Relaxed structures: amorphous SiO2/HfO2 with an oxide layer of 75% Ge and 25% W

Each slab has the added oxide between SiO2 below and HfO2 above. Learned potentials melted, quenched and relaxed it. DFT then relaxed only its middle, for up to 12 steps.

A slab (Ge6Hf24O114Si24W2), relaxed in r2SCAN:
170
Lattice="10.5 0 0 0 10.5 0 0 0 30" pbc="T T F"
O 3.287 2.171 5.517
O 3.533 9.895 5.461
O 1.272 0.677 5.55
O 3.229 7.18 5.811
O 9.991 2.781 5.904
O 2.45 4.68 6.028
Si 2.821 0.724 6.064
O 5.011 3.895 6.205
O 9.232 0.253 6.253
Si 0.002 1.269 6.311
O 7.404 2.807 6.361
Si 3.462 3.5 6.424
Si 3.416 8.642 6.492
Si 2.376 6.126 6.722
Si 8.826 3.444 6.832
O 8.62 5.064 6.931
O 0.836 6.633 6.884
Si 6.089 3.212 7.208
O 1.993 8.897 7.288
O 4.726 8.61 7.425
O 7.237 9.408 7.379
O 6.768 6.92 7.625
Si 8.752 9.887 7.553
O 3.221 0.674 7.67
O 9.786 8.64 7.725
Si 0.744 7.982 7.814
O 0.48 1.343 7.871
O 5.498 1.942 8.03
O 3.233 3.182 8.023
Si 7.53 5.58 8.047
Si 6.188 8.374 8.043
O 3.021 6.167 8.237
O 6.457 4.384 8.26
O 9.069 2.975 8.374
Si 3.953 1.817 8.572
O 8.807 0.345 8.872
Si 9.789 1.639 8.931
O 1.16 7.604 9.35
O 7.911 5.914 9.636
O 6.19 8.716 9.579
Si 2.547 6.815 9.708
O 3.954 1.296 10.075
O 3.752 7.77 10.243
O 10.37 1.768 10.414
Si 5.202 8.287 10.766
O 2.172 5.859 10.99
Si 7.159 5.876 11.101
O 6.27 1.736 11.209
Si 4.908 0.861 11.323
O 6.408 4.445 11.315
O 6.018 7.031 11.406
O 5.018 9.736 11.514
O 8.539 3.043 11.707
Si 9.57 1.811 11.814
Si 6.933 3.044 11.936
O 8.667 0.516 12.087
O 8.304 5.988 12.249
Si 1.405 5.798 12.43
O 0.274 6.956 12.54
O 4.111 1.443 12.571
O 0.596 4.397 12.624
O 8.607 8.503 12.637
O 0.174 1.892 12.99
Si 9.22 7.072 13.004
Ge 8.316 10.01 13.432
O 6.673 2.926 13.519
Si 0.838 3.189 13.66
O 2.42 5.83 13.703
O 2.414 3.059 13.938
O 6.629 10.134 13.968
Ge 3.62 1.86 14.127
O 9.154 6.935 14.639
O 2.849 0.376 14.714
O 5.145 5.011 14.712
O 6.039 7.525 14.703
O 9.241 10.278 14.858
Ge 6.048 3.526 15.023
O 0.151 3.405 15.136
O 4.783 2.291 15.345
Si 2.43 6.071 15.322
Ge 6.227 9.126 15.325
O 1.114 7.028 15.504
Si 5.248 6.385 15.571
O 3.729 6.959 15.648
O 7.219 4.011 16.143
O 4.751 9.691 16.118
W 9.981 6.998 16.32
Ge 0.516 2.472 16.544
O 2.231 4.963 16.48
W 3.141 10.443 16.493
Ge 8.726 0.038 16.57
O 7.364 9.068 16.638
O 7.466 1.251 16.736
O 2.152 1.64 16.787
O 2.107 9.093 16.805
O 10.175 1.044 16.902
O 9.117 5.578 16.93
O 9.71 8.648 16.867
O 5.883 6.266 17.047
Hf 7.181 4.936 17.936
O 0.676 3.29 18.113
O 0.549 6.833 18.153
O 3.599 0.299 18.291
O 5.932 3.267 18.351
Hf 2.012 5.078 18.536
O 8.698 10.294 18.512
O 8.477 3.366 18.555
O 3.122 6.83 18.578
Hf 7.183 1.699 18.706
O 3.179 3.393 18.723
O 6.136 10.406 18.699
O 8.036 6.83 18.765
Hf 7.298 8.723 18.813
Hf 1.77 8.427 18.899
O 1.101 10.329 18.923
Hf 1.995 1.687 18.994
O 5.745 5.308 19.737
Hf 4.724 3.495 20.007
O 0.485 5.073 19.953
Hf 9.629 6.697 20.03
O 5.672 8.402 19.98
Hf 9.73 3.414 20.067
Hf 4.472 6.789 20.093
Hf 4.699 10.433 20.084
Hf 9.93 10.394 20.131
O 5.712 1.709 20.322
O 0.473 1.779 20.301
O 0.353 8.379 20.266
O 3.156 8.709 20.422
O 8.466 1.549 20.475
O 3.227 5.126 20.53
O 8.418 8.729 20.525
O 3.215 1.478 20.551
O 8.526 5.059 20.626
O 4.361 3.357 22.178
O 9.613 3.352 22.194
O 4.362 6.859 22.174
O 9.613 6.854 22.195
O 9.611 10.35 22.192
O 4.36 10.36 22.177
O 1.835 3.357 22.376
O 7.087 3.36 22.383
O 1.833 6.857 22.371
O 7.089 6.861 22.383
O 1.833 10.354 22.373
O 7.085 10.363 22.384
Hf 2.952 1.606 22.659
Hf 8.203 1.61 22.678
Hf 2.951 5.109 22.658
Hf 8.204 5.109 22.679
Hf 2.951 8.607 22.656
Hf 8.203 8.612 22.677
Hf 0.372 3.353 23.773
Hf 5.613 3.361 23.766
Hf 0.371 6.854 23.773
Hf 5.613 6.861 23.763
Hf 0.371 10.352 23.771
Hf 5.612 10.362 23.766
O 4.322 1.613 24.134
O 9.581 1.603 24.147
O 4.321 5.114 24.132
O 4.321 8.611 24.13
O 1.523 1.603 24.19
O 6.763 1.613 24.201
O 1.519 5.108 24.191
O 6.761 5.111 24.195
O 9.576 5.102 24.151
O 1.52 8.601 24.191
O 6.761 8.613 24.196
O 9.576 8.61 24.15

A slab (Ge6Hf24O114Si24W2), relaxed in r2SCAN:
170
Lattice="10.5 0 0 0 10.5 0 0 0 29" pbc="T T F"
O 6.418 1.572 5.095
O 6.151 4.342 5.121
O 4.098 6.416 5.096
O 1.29 6.825 5.14
O 9.166 7.465 5.24
O 8.534 3.008 5.268
O 7.341 9.453 5.402
O 0.769 2.7 5.667
Si 6.956 3.012 5.664
O 10.021 4.987 5.73
Si 5.498 5.743 5.728
O 6.619 6.899 5.672
O 4.811 10.078 5.66
Si 2.75 7.057 5.835
Si 6.309 0.128 5.854
Si 10.364 6.546 5.87
Si 7.791 7.989 5.955
O 2.642 0.963 6.125
Si 9.867 3.431 6.075
O 2.774 8.665 6.066
Si 3.431 10.082 6.489
Si 2.055 2.389 6.623
O 3.116 3.634 6.644
O 5.06 5.32 7.235
O 2.64 6.227 7.229
O 6.863 2.955 7.298
O 6.517 0.387 7.439
O 10.346 6.828 7.481
Si 3.524 4.917 7.588
O 8.091 8.083 7.563
O 9.66 3.035 7.65
O 3.594 10.123 8.095
O 1.585 2.335 8.181
Si 6.589 1.735 8.325
Si 9.029 7.041 8.402
O 8.13 5.674 8.576
Si 0.15 2.044 8.759
O 5.119 2.248 8.842
O 0.723 0.371 9.048
O 3.464 4.394 9.117
Si 2.376 10.385 9.342
O 7.444 1.286 9.669
Si 4.724 3.564 9.718
O 5.918 4.611 9.741
O 9.56 7.729 9.739
Si 7.275 5.394 9.949
O 10.249 2.792 10.113
O 2.562 9.014 10.233
O 2.862 1.057 10.368
O 6.898 6.828 10.626
O 10.486 5.503 10.725
O 5.298 0.308 10.837
O 8.165 4.374 10.84
Si 6.898 0.39 10.942
Si 9.751 4.073 11.005
Si 10.133 7.053 11.098
O 7.528 9.423 11.119
O 4.468 2.934 11.183
Si 4.123 1.343 11.317
O 0.893 7.802 11.666
Si 7.449 7.886 11.738
Si 2.343 8.468 11.776
O 8.908 7.289 12.137
O 7.15 1.294 12.339
O 10.02 3.637 12.492
O 3.289 7.27 12.454
O 2.402 9.727 12.779
O 4.09 1.203 12.93
O 6.502 7.934 13.034
O 2.006 2.676 13.684
O 3.67 4.826 13.686
O 10.2 0.742 13.752
Si 2.999 6.296 13.77
O 1.392 6.133 13.918
W 6.825 2.092 13.969
Hf 0.085 2.648 14.035
Ge 3.281 0.084 14.092
O 10.431 8.56 14.12
O 8.227 3.018 14.31
O 5.405 3.112 14.298
Ge 3.474 3.206 14.484
O 4.585 9.611 14.683
O 9.154 6.24 14.835
Hf 5.689 7.983 14.794
Ge 0.209 7.016 14.862
Ge 0.176 10.06 14.933
O 3.676 7.061 15.107
O 6.873 0.895 15.294
O 3.624 1.503 15.396
O 0.193 4.224 15.448
O 1.963 10.208 15.362
O 6.431 6.348 15.689
O 6.978 8.96 16.027
O 0.424 1.899 16.084
O 2.783 3.815 16.096
Ge 8.056 6.11 16.182
O 9.603 10.159 16.316
O 1.041 7.34 16.351
Si 7.005 10.414 16.649
W 1.127 3.596 16.817
O 8.094 4.478 16.842
Hf 2.825 7.295 17.126
Hf 3.073 0.542 17.206
O 8.769 7.14 17.426
O 5.578 0.164 17.488
O 3.773 9.002 17.644
O 7.879 0.811 17.75
Hf 10.137 0.879 17.818
O 1.171 5.129 17.809
O 1.272 10.045 17.834
O 3.999 5.888 17.858
O 1.807 2.102 18.017
O 4.283 2.181 18.149
O 9.962 2.958 18.115
Ge 8.622 4.055 18.438
Hf 6.133 1.767 18.775
O 6.987 8.741 19.041
O 6.886 5.875 19.081
O 1.975 7.509 19.099
O 7.353 3.208 19.231
Hf 5.166 9.276 19.23
Hf 8.291 7.248 19.264
O 9.475 5.234 19.43
Hf 5.026 5.686 19.459
O 2.925 0.345 19.577
Hf 2.95 2.566 19.722
Hf 0.92 5.842 19.686
Hf 1.416 9.475 19.743
O 10.36 0.26 19.852
O 4.572 3.836 20.121
O 1.721 4.066 20.13
O 4.687 7.545 20.14
O 10.157 7.593 20.148
O 5.491 0.545 20.154
O 3.269 2.271 21.769
O 8.519 2.271 21.771
O 3.269 5.773 21.769
O 8.519 5.772 21.771
O 3.27 9.271 21.768
O 8.52 9.269 21.77
O 0.547 2.268 21.971
O 5.798 2.27 21.967
O 0.547 5.768 21.969
O 5.798 5.769 21.966
O 0.548 9.268 21.968
O 5.798 9.271 21.965
Hf 4.687 0.521 22.253
Hf 9.937 0.516 22.256
Hf 4.686 4.021 22.252
Hf 9.935 4.017 22.257
Hf 4.685 7.52 22.251
Hf 9.935 7.517 22.256
Hf 2.023 2.268 23.356
Hf 7.272 2.269 23.356
Hf 2.023 5.767 23.356
Hf 7.272 5.769 23.356
Hf 2.024 9.266 23.355
Hf 7.271 9.269 23.355
O 3.32 0.519 23.725
O 8.569 0.518 23.728
O 3.318 4.02 23.724
O 8.568 4.021 23.73
O 3.319 7.52 23.727
O 8.568 7.52 23.73
O 0.878 0.517 23.781
O 6.127 0.52 23.778
O 0.877 4.018 23.784
O 6.127 4.021 23.779
O 0.879 7.518 23.781
O 6.127 7.52 23.778

A slab (Ge6Hf24O114Si24W2), relaxed in r2SCAN:
170
Lattice="10.5 0 0 0 10.5 0 0 0 30" pbc="T T F"
O 5.259 4.156 5.549
O 2.559 4.74 5.479
O 4.433 6.752 5.493
O 10.474 4.151 5.816
Si 4.066 5.213 5.927
O 2.59 8.597 5.926
O 5.955 1.586 6.034
O 5.133 9.379 5.989
O 7.864 3.404 6.227
O 10.284 9.016 6.204
Si 4.122 8.143 6.332
Si 6.244 3.152 6.413
Si 1.242 4.993 6.431
O 0.971 6.608 6.462
O 7.634 10.082 6.49
Si 6.064 0.06 6.647
Si 1.165 8.214 6.633
Si 9.262 3.897 6.891
Si 8.955 9.348 7.13
O 3.843 5.244 7.526
O 9.126 5.378 7.533
O 8.441 7.936 7.703
O 4.256 7.725 7.93
O 5.896 3.523 7.959
O 1.379 4.453 7.983
O 5.434 0.229 8.147
O 9.848 2.943 8.106
O 1.408 8.662 8.167
O 6.817 6.023 8.307
O 9.446 10.3 8.344
Si 8.358 6.497 8.383
Si 3.867 6.323 8.72
Si 6.134 4.733 9.021
Si 0.545 3.571 9.08
O 7.469 1.034 9.536
O 2.488 6.666 9.508
Si 5.866 0.816 9.584
Si 1.837 8.165 9.612
O 4.857 5.486 9.732
Si 8.734 0.049 9.796
O 1.494 2.46 9.785
O 8.911 6.535 9.909
O 7.219 4.089 10.024
O 5.14 2.162 10.158
O 10.424 4.468 10.277
O 0.457 8.329 10.448
O 2.925 9.051 10.411
O 8.113 9.222 10.578
O 5.478 10.189 10.672
O 9.771 0.758 10.814
Si 9.597 5.614 11.066
Si 1.903 2.202 11.35
Si 7.441 3.844 11.611
O 2.286 0.667 11.73
Si 4.798 2.672 11.687
O 3.233 3.1 11.66
Si 2.737 9.623 11.917
O 8.275 2.507 11.977
O 8.428 5.046 12.043
Si 0.275 8.066 12.04
Si 9.672 1.702 12.148
O 0.065 6.457 12.073
O 0.561 2.554 12.211
O 5.902 3.781 12.167
Si 7.922 8.9 12.171
Si 5.427 10.396 12.274
O 5.083 1.414 12.67
O 1.619 8.713 12.697
O 9.46 8.763 12.694
O 4.141 9.513 12.744
O 7.176 7.57 12.794
O 6.931 10.053 12.801
O 9.609 0.782 13.452
O 4.802 6.778 14.071
O 3.433 2.934 14.346
Ge 6.357 7.55 14.35
O 8.865 3.486 14.786
Ge 9.711 0.015 14.991
O 5.9 8.868 15.347
O 0.323 9.218 15.291
O 2.735 5.576 15.409
O 2.164 0.64 15.476
Ge 3.751 4.188 15.528
Ge 3.782 7.009 15.494
O 2.976 8.497 15.544
O 8.208 9.922 15.512
Ge 3.533 1.649 15.562
O 7.211 6.495 15.587
O 5.025 0.883 15.689
O 5.487 4.438 15.717
O 10.091 1.362 16.074
Ge 1.79 9.575 16.179
W 9.097 2.891 16.359
Hf 6.555 10.457 16.432
O 3.514 2.966 16.845
O 7.532 1.88 16.875
W 6.39 5.554 16.938
O 4.776 6.613 16.881
O 10.482 3.771 17.162
O 7.863 4.377 17.281
O 1.561 9.621 17.875
O 6.335 9.674 18.252
O 5.579 4.355 18.439
O 6.606 6.669 18.447
O 1.962 7.033 18.675
O 9.238 9.648 18.718
O 2.282 1.726 18.795
O 5.608 1.753 18.771
O 9.243 2.145 18.811
O 2.321 4.298 18.823
O 9.302 7.081 18.776
Hf 7.277 2.913 18.888
Hf 0.692 3.05 18.967
Hf 0.481 8.289 19.039
Hf 3.933 3.058 19.057
Hf 7.677 8.422 19.126
O 7.59 4.532 20.12
O 3.997 9.808 20.106
Hf 5.682 0.309 20.233
Hf 9.286 0.544 20.226
O 0.242 4.55 20.179
Hf 5.683 5.745 20.238
Hf 2.336 5.848 20.161
Hf 2.351 0.364 20.281
Hf 9.205 5.768 20.317
O 0.626 9.779 20.415
O 4.144 4.462 20.503
O 7.477 1.797 20.63
O 4.098 6.958 20.644
O 7.481 9.777 20.589
O 0.488 1.809 20.692
O 3.993 1.793 20.741
O 7.465 7.088 20.747
O 0.499 7.059 20.764
O 2.262 0.652 22.362
O 5.761 0.652 22.362
O 9.264 0.652 22.363
O 2.26 5.903 22.36
O 5.762 5.903 22.361
O 9.263 5.903 22.359
O 2.262 3.178 22.554
O 5.762 3.178 22.556
O 9.259 3.178 22.554
O 2.261 8.43 22.552
O 5.762 8.429 22.555
O 9.261 8.429 22.554
Hf 0.51 2.063 22.844
Hf 4.011 2.063 22.845
Hf 7.511 2.063 22.845
Hf 0.51 7.313 22.843
Hf 4.011 7.314 22.843
Hf 7.511 7.314 22.843
Hf 2.262 4.649 23.943
Hf 5.762 4.65 23.944
Hf 9.261 4.65 23.944
Hf 2.262 9.899 23.945
Hf 5.762 9.899 23.945
Hf 9.263 9.899 23.945
O 0.512 0.694 24.319
O 4.011 0.693 24.32
O 7.511 0.692 24.319
O 0.51 5.944 24.317
O 4.01 5.943 24.317
O 7.513 5.943 24.317
O 0.511 3.502 24.367
O 4.011 3.502 24.37
O 7.511 3.501 24.372
O 0.512 8.751 24.368
O 4.011 8.751 24.369
O 7.512 8.751 24.371

A slab (Ge6Hf24O114Si24W2), relaxed in r2SCAN:
170
Lattice="10.5 0 0 0 10.5 0 0 0 29" pbc="T T F"
O 8.712 0.802 5.011
O 0.924 1.578 5.125
O 3.571 0.845 5.178
O 3.072 6.178 5.166
O 9.361 3.34 5.253
O 2.744 3.464 5.266
O 6.132 10.405 5.409
O 8.337 8.736 5.452
Si 9.87 1.815 5.59
O 0.664 5.128 5.574
O 4.128 8.732 5.636
Si 2.43 1.911 5.694
O 8.807 6.131 5.662
Si 2.249 4.91 5.815
Si 7.721 10.218 5.754
Si 4.583 10.281 5.935
Si 9.651 4.77 5.996
Si 3.612 7.319 6.223
Si 8.448 7.494 6.492
O 4.711 6.505 7.101
O 9.931 1.533 7.194
O 7.008 7.413 7.186
O 2.352 7.602 7.232
O 2.51 1.845 7.322
O 2.392 4.998 7.439
O 7.852 10.403 7.367
O 4.439 0.126 7.538
O 9.295 4.494 7.569
O 9.434 7.773 7.77
O 7.606 2.42 7.862
Si 8.604 1.15 8.047
O 6.715 4.896 7.95
Si 6.062 6.389 7.961
Si 3.667 1.329 8.34
Si 7.96 3.932 8.321
Si 2.115 6.365 8.271
O 4.771 2.489 8.716
O 0.634 6.379 8.911
Si 9.871 7.306 9.23
O 5.84 6.935 9.477
O 8.919 0.904 9.568
O 2.95 0.804 9.691
O 2.953 6.4 9.674
O 8.338 3.807 9.887
O 8.698 6.438 9.945
O 3.095 3.537 10.077
Si 4.677 3.186 10.171
O 5.415 4.582 10.276
O 10.178 8.475 10.314
O 0.477 3.765 10.48
Si 5.574 6.076 10.822
O 0.607 0.464 10.851
Si 9.555 0.875 11.03
Si 9.457 3.708 11.041
Si 2.167 0.771 11.114
Si 1.934 3.606 11.171
Si 2.819 6.332 11.298
O 5.313 2.289 11.392
Si 8.382 6.247 11.532
O 4.353 6.582 11.742
O 9.311 2.281 11.782
O 6.829 6.039 11.817
Si 9.645 8.827 11.832
O 8.804 10.195 11.818
O 2.095 2.195 11.935
O 2.287 4.945 11.991
O 1.855 7.4 11.98
O 2.968 10.198 12.001
O 9.177 4.935 12.059
O 8.731 7.595 12.312
O 0.254 9.007 12.986
Ge 5.682 2.321 13.127
Si 1.153 7.734 13.407
Ge 3.528 10.475 13.638
O 5.721 3.991 13.739
O 4.321 1.527 13.806
O 7.123 1.552 13.798
O 0.186 6.52 13.924
O 4.507 9.158 14.142
O 5.486 6.488 14.441
O 2.042 0.315 14.505
O 2.181 7.994 14.582
W 6.605 5.133 14.967
O 7.926 3.8 15.134
O 8.06 6.319 15.082
O 1.58 3.079 15.215
Hf 3.987 7.556 15.203
Ge 7.668 2.075 15.415
Ge 9.775 6.621 15.405
Ge 2.078 1.469 15.792
O 3.031 5.634 15.956
O 9.129 1.508 16.116
Ge 1.712 4.543 16.162
O 0.002 5.239 16.308
O 9.95 8.107 16.273
O 3.644 1.581 16.48
O 6.408 1.946 16.615
O 5.886 4.895 16.568
O 4.719 8.474 16.794
O 1.08 0.773 17.062
O 1.485 3.915 17.841
Hf 4.987 1.458 17.869
Hf 9.975 1.489 17.927
O 8.839 6.66 18.245
O 6.149 10.079 18.173
O 9.121 3.354 18.282
O 0.864 6.789 18.301
O 3.62 6.933 18.344
O 6.055 7.03 18.348
Hf 10.034 8.358 18.263
O 9.059 10.236 18.281
O 4.176 3.36 18.384
Hf 4.855 5.265 18.374
O 3.729 10.218 18.411
Hf 10.27 5.087 18.577
W 4.944 8.643 18.622
O 1.139 1.705 19.476
O 6.476 1.718 19.473
O 6.462 4.868 19.535
O 1.154 8.902 19.505
Hf 2.49 3.346 19.659
Hf 7.525 6.792 19.747
Hf 7.569 10.368 19.701
Hf 2.281 0.062 19.755
Hf 7.727 3.255 19.774
Hf 2.231 6.868 19.754
O 1.15 5.002 20.068
O 8.862 8.483 20.115
O 6.31 8.638 20.063
O 8.903 1.521 20.19
O 3.619 1.619 20.23
O 8.914 5.097 20.234
O 3.675 5.155 20.154
O 3.72 8.53 20.191
O 2.509 3.326 21.84
O 7.764 3.345 21.839
O 2.515 6.816 21.846
O 7.767 6.844 21.838
O 2.508 10.339 21.849
O 7.761 10.333 21.847
O 5.038 3.335 22.027
O 10.286 3.338 22.041
O 5.04 6.832 22.029
O 10.294 6.838 22.038
O 5.033 10.336 22.043
O 10.287 10.335 22.054
Hf 3.917 1.587 22.329
Hf 9.174 1.588 22.332
Hf 3.918 5.082 22.323
Hf 9.174 5.09 22.325
Hf 3.925 8.581 22.327
Hf 9.174 8.585 22.336
Hf 1.258 3.334 23.428
Hf 6.502 3.34 23.42
Hf 1.257 6.83 23.43
Hf 6.508 6.835 23.42
Hf 1.259 10.333 23.437
Hf 6.505 10.337 23.428
O 2.548 1.587 23.805
O 7.794 1.594 23.794
O 2.547 5.073 23.8
O 5.353 5.086 23.849
O 7.794 5.094 23.79
O 2.549 8.577 23.794
O 7.797 8.586 23.803
O 0.107 1.588 23.862
O 5.355 1.593 23.852
O 0.104 5.088 23.858
O 0.109 8.58 23.867
O 5.358 8.583 23.851

A slab (Ge6Hf24O114Si24W2), relaxed in r2SCAN:
170
Lattice="10.5 0 0 0 10.5 0 0 0 30" pbc="T T F"
O 4.519 5.859 5.371
O 6.736 7.377 5.51
O 4.384 8.617 5.473
O 4.951 3.143 5.705
O 8.844 5.83 5.848
O 5.227 0.574 5.907
Si 5.155 7.275 5.894
O 8.979 3.137 6.047
O 2.621 10.382 6.16
O 0.638 4.596 6.304
Si 4.517 4.554 6.362
Si 8.043 7.101 6.445
Si 4.161 9.939 6.379
O 9.036 8.365 6.507
O 8.569 0.456 6.553
O 1.422 2.11 6.615
Si 9.541 4.578 6.564
Si 5.426 1.963 6.722
Si 8.461 1.982 7.069
O 3.075 4.313 7.055
Si 1.598 0.597 7.195
Si 1.624 3.633 7.169
O 6.899 2.22 7.288
Si 9.264 9.726 7.343
O 0.322 10.137 7.388
O 5.689 4.797 7.469
O 5.017 7.252 7.52
O 7.51 6.721 7.942
O 4.37 9.854 8.019
O 4.508 1.939 8.076
O 9.303 4.631 8.197
Si 6.006 6.187 8.241
O 9.339 2.092 8.45
O 2.257 0.732 8.674
O 1.1 3.578 8.722
O 8.564 9.489 8.81
Si 3.866 0.668 8.86
Si 10.008 3.449 9.082
O 5.799 6.143 9.815
Si 8.201 8.926 10.261
O 6.611 8.599 10.358
O 4.114 0.624 10.463
O 9.826 3.633 10.649
O 9.012 7.559 10.641
Si 5.59 7.439 10.77
O 4 7.909 10.758
O 2.91 2.761 11.353
O 8.516 10.018 11.426
O 2.968 5.396 11.598
Si 3.434 1.29 11.774
O 6.023 3.934 12.05
Si 9.59 7.135 12.095
O 0.703 7.374 12.142
Si 9.95 4.063 12.2
Ge 3.753 6.838 12.163
Si 2.575 4.015 12.324
O 5.537 6.809 12.301
O 9.325 5.559 12.393
O 2.211 0.507 12.499
O 1.004 4.024 12.699
O 4.598 1.438 12.949
O 9.098 2.965 13.001
Si 8.31 9.679 13.015
O 8.97 8.177 13.211
O 6.751 9.555 13.388
W 5.462 3.236 13.473
O 3.642 3.824 13.583
O 3.066 7.417 13.633
O 6.793 1.812 13.743
Ge 1.347 7.702 13.732
O 8.941 0.426 13.887
Si 2.082 0.053 14.072
Si 8.419 1.971 14.079
O 1.029 9.33 14.197
O 3.545 10.063 14.516
Hf 5.436 10.48 14.502
O 6.199 4.153 14.825
O 0.689 6.546 14.811
O 1.526 1.226 15.051
O 8.498 2.695 15.502
O 5.489 8.691 15.736
O 5.668 1.184 16.076
O 9.28 5.492 16.163
Hf 7.706 4.371 16.295
Si 0.123 6.335 16.309
O 6.64 6.237 16.609
Ge 1.51 1.181 16.815
O 4.058 6.512 16.893
O 1.289 5.366 17.045
W 5.708 7.658 17.148
O 0.174 7.691 17.157
O 3.166 0.822 17.322
Ge 4.68 1.67 17.392
O 0.812 2.658 17.366
O 0.72 10.308 17.529
O 4.446 3.373 17.674
Ge 2.672 6.161 17.784
O 7.089 8.714 17.801
O 7.636 3.654 18.079
O 4.491 8.473 18.476
Hf 0.662 8.798 18.756
Hf 0.707 3.87 18.917
O 5.358 1.392 19.049
O 9.86 5.322 18.986
O 2.729 4.905 19.057
O 2.123 7.321 19.052
O 6.247 6.806 19.327
O 2.338 2.449 19.616
O 9.529 2.685 19.643
O 9.457 8.032 19.573
Hf 4.155 3.407 19.673
Hf 7.509 8.515 19.728
Ge 7.917 3.545 19.794
Si 4.278 8.755 20.042
O 6.119 3.829 20.112
O 3.054 9.773 20.206
O 0.505 10.377 20.259
O 7.949 10.415 20.337
O 5.676 9.466 20.553
Hf 9.716 6.241 20.744
Hf 6.089 0.922 20.834
Hf 2.271 0.966 20.904
Hf 9.556 1.078 20.907
O 0.869 4.867 20.908
O 8.106 4.898 20.932
Hf 6.134 5.738 20.95
Hf 2.421 6.115 20.9
O 4.175 4.96 21.084
O 4.126 7.546 21.171
O 4.258 1.928 21.343
O 7.68 2.205 21.306
O 7.71 7.328 21.404
O 0.845 7.421 21.391
O 0.706 2.078 21.543
O 2.504 0.967 23.04
O 5.996 0.965 23.041
O 9.491 0.965 23.042
O 2.5 6.223 23.015
O 5.993 6.219 23.02
O 9.492 6.22 23.016
O 2.5 3.494 23.225
O 5.996 3.492 23.236
O 9.496 3.491 23.231
O 6.005 8.748 23.216
O 9.5 8.749 23.214
O 2.502 8.751 23.213
Hf 0.749 2.379 23.523
Hf 4.247 2.376 23.527
Hf 7.745 2.378 23.529
Hf 0.751 7.634 23.494
Hf 4.252 7.631 23.495
Hf 7.751 7.63 23.498
Hf 2.499 4.972 24.604
Hf 5.996 4.972 24.611
Hf 9.498 4.972 24.606
Hf 2.503 10.21 24.618
Hf 6.003 10.21 24.62
Hf 9.501 10.209 24.619
O 0.75 1.005 24.993
O 4.249 1.004 25.002
O 7.745 1.006 25.003
O 0.75 3.824 25.04
O 4.244 3.821 25.048
O 7.748 3.824 25.046
O 0.747 6.264 24.965
O 4.245 6.263 24.973
O 7.745 6.264 24.974
O 0.752 9.061 25.032
O 4.254 9.06 25.032
O 7.754 9.061 25.037
